Relaxed structures: Pm-3m HfRu(110) on P4mm BaTiO3(110)

3 cells of HfRu(110) on 2 of BaTiO3(110), with [1-11] along [1-10]; the film is strained by +2.4% and +0.8% in the plane and −1.1% along its normal. The learned potential PET-MAD placed the film on the substrate, for up to three pairs of terminations. DFT then relaxed up to 6 Å on each side of the interface, with the rest of the substrate held and the rest of the film rigid, and the same atoms of each slab alone.

The interface (14 Ba, 18 Hf, 42 O, 18 Ru and 14 Ti atoms), relaxed in r2SCAN+rVV10:
106
Lattice="0 5.6231 0 -8.0758 0 0 0 0 46.08" pbc="T T F"
O -6.103 1.396 6.847
O -2.065 1.396 6.847
Ba -4.04 5.618 7.869
Ba -0.002 5.618 7.869
O -4.111 2.929 8.03
O -0.073 2.929 8.03
Ti -6.017 2.592 8.111
Ti -1.979 2.592 8.111
O -6.12 4.353 9.354
O -2.082 4.353 9.354
O -6.091 1.456 9.518
O -2.053 1.456 9.518
Ti -5.972 5.542 10.824
Ti -1.935 5.542 10.824
O -4.129 5.612 10.822
O -0.091 5.612 10.822
Ba -8.06 2.79 10.867
Ba -4.022 2.79 10.867
O -6.101 1.406 12.25
O -2.063 1.406 12.25
O -6.101 4.217 12.25
O -2.063 4.217 12.25
Ba -8.063 0 13.655
Ba -4.025 0 13.655
Ti -5.989 2.812 13.655
O -4.123 2.812 13.655
Ti -1.951 2.812 13.655
O -0.085 2.812 13.655
O -6.101 1.406 15.061
O -2.063 1.406 15.061
O -6.101 4.217 15.061
O -2.063 4.217 15.061
Ti -5.989 0 16.467
O -4.123 0 16.467
Ti -1.951 0 16.467
O -0.085 0 16.467
Ba -8.063 2.812 16.467
Ba -4.025 2.812 16.467
O -6.101 1.406 17.873
O -2.063 1.406 17.873
O -6.101 4.217 17.873
O -2.063 4.217 17.873
Ba -8.063 0 19.279
Ba -4.025 0 19.279
Ti -5.989 2.812 19.279
O -4.123 2.812 19.279
Ti -1.951 2.812 19.279
O -0.085 2.812 19.279
O -6.086 1.414 20.755
O -2.042 1.412 20.753
O -6.086 4.208 20.754
O -2.042 4.208 20.754
Ti -2.02 0.007 22.043
Ba -4.051 2.812 22.027
Ti -6.095 5.616 22.047
Ba -0.009 2.811 22.079
O -4.058 5.622 22.145
O -0.021 5.622 22.136
O -6.119 1.403 23.654
O -1.986 1.359 23.653
O -1.994 4.225 23.659
O -6.13 4.263 23.659
Ba -4.059 0.002 24.791
Ti -5.991 2.81 24.827
O -4.058 2.809 24.835
Ti -2.099 2.809 24.816
Ba -0.015 5.619 24.932
O -0.035 2.808 25.23
O -6.113 2.312 26.689
O -2.043 3.172 26.71
Hf -0.037 2.769 27.448
Hf -5.409 0.883 28.034
Hf -2.756 4.614 28.036
Ru -2.8 1.686 28.088
Ru -5.36 3.805 28.084
Ru -0.046 5.567 28.113
Hf -1.351 0.93 30.146
Hf -6.811 4.571 30.146
Ru -6.764 1.821 30.227
Hf -4.081 2.748 30.224
Ru -1.396 3.682 30.229
Ru -4.083 5.561 30.257
Hf -5.443 0.86 32.447
Hf -2.721 4.64 32.447
Ru -2.732 1.814 32.476
Hf -0.043 2.75 32.458
Ru -5.432 3.686 32.476
Ru -0.043 5.562 32.475
Hf -1.39 0.875 34.698
Ru -6.774 1.813 34.698
Hf -4.082 2.75 34.698
Ru -1.39 3.687 34.698
Hf -6.774 4.624 34.698
Ru -4.082 5.561 34.698
Hf -5.425 0.875 37.005
Ru -2.735 1.814 36.963
Hf -0.041 2.749 37.005
Ru -5.427 3.688 36.963
Hf -2.733 4.624 37.005
Ru -0.043 5.562 36.963
Ru -6.772 1.809 39.051
Ru -1.388 3.683 39.051
Ru -4.08 5.558 39.051
Hf -1.384 0.877 39.248
Hf -4.076 2.751 39.248
Hf -6.768 4.626 39.248

The strained slab of Pm-3m HfRu(110) alone (18 Hf and 18 Ru atoms), relaxed in r2SCAN+rVV10:
36
Lattice="0 5.6231 0 -8.0758 0 0 0 0 25.6" pbc="T T F"
Hf -5.423 0.873 7.184
Hf -0.04 2.748 7.184
Hf -2.732 4.622 7.184
Ru -2.733 1.809 7.345
Ru -5.425 3.684 7.345
Ru -0.041 5.558 7.345
Hf -1.387 0.873 9.409
Ru -6.771 1.81 9.446
Hf -4.078 2.747 9.409
Ru -1.387 3.685 9.446
Hf -6.77 4.622 9.409
Ru -4.079 5.559 9.446
Hf -5.425 0.873 11.681
Ru -2.733 1.81 11.698
Hf -0.041 2.748 11.681
Ru -5.425 3.685 11.698
Hf -2.733 4.622 11.681
Ru -0.041 5.559 11.698
Hf -1.387 0.873 13.922
Ru -6.771 1.81 13.922
Hf -4.079 2.748 13.922
Ru -1.387 3.685 13.922
Hf -6.771 4.622 13.922
Ru -4.079 5.559 13.922
Hf -5.422 0.873 16.229
Ru -2.732 1.811 16.187
Hf -0.038 2.747 16.229
Ru -5.424 3.686 16.187
Hf -2.73 4.621 16.229
Ru -0.041 5.56 16.187
Ru -6.769 1.807 18.276
Ru -1.385 3.681 18.276
Ru -4.077 5.555 18.276
Hf -1.382 0.875 18.473
Hf -4.074 2.749 18.473
Hf -6.766 4.623 18.473
